Relaxed surfaces of NbB (Cmcm)

Miller indices refer to the conventional cell with roughly a = 3.3 Å, b = 8.7 Å, c = 3.2 Å. A slab's termination, or an adsorbate's site, needn't be the most stable one. Unless it was free, the lattice is the bulk crystal's, which may come from another functional.

A (010) slab with N added as an adsorbate (B16NNb16), relaxed in RPBE with the first 16 atoms held:
33
Lattice="0 6.638 0 -6.3715 -3.319 0 0 0 21.7315" pbc="T T F"
Nb -5.575 0 6.172
Nb -2.389 0 6.172
Nb -5.575 3.319 6.172
Nb -2.389 3.319 6.172
B -3.982 -1.66 6.935
B -3.982 1.66 6.935
B -0.796 1.66 6.935
B -0.796 4.979 6.935
B -5.575 -1.66 7.882
B -5.575 1.66 7.882
B -2.389 1.66 7.882
B -2.389 4.979 7.882
Nb -3.982 0 8.657
Nb -0.796 0 8.657
Nb -3.982 3.319 8.657
Nb -0.796 3.319 8.657
Nb -2.389 1.622 10.542
Nb -2.389 5.015 10.542
Nb -5.575 -1.66 10.575
Nb -5.575 1.66 10.574
B -4.004 3.319 11.254
B -0.774 3.319 11.254
B -3.988 0 11.379
B -0.791 0 11.38
B -2.39 3.319 12.135
B -5.578 0 12.329
B -2.389 0 12.326
B -5.572 3.319 12.329
Nb -3.914 -1.755 13.043
Nb -3.915 1.755 13.043
Nb -0.864 1.755 13.044
Nb -0.865 4.882 13.043
N -2.39 3.319 13.709
